Relaxed crystal structures

Ti2Po (P4/nmm), relaxed in r2SCAN:
{"group": "P4/nmm", "origin": 1, "cell": {"a": 4.229, "c": 7.263}, "sites": [["Ti", "2a", 0, 0, 0], ["Ti", "2c", 0, 0.5, 0.2764], ["Po", "2c", 0, 0.5, 0.7004]]}

Ti2Pb (P63/mmc), relaxed in r2SCAN:
{"group": "P6_3/mmc", "cell": {"a": 4.816, "c": 5.697}, "sites": [["Ti", "2a", 0, 0, 0], ["Ti", "2d", "1/3", "2/3", 0.75], ["Pb", "2c", "1/3", "2/3", 0.25]]}
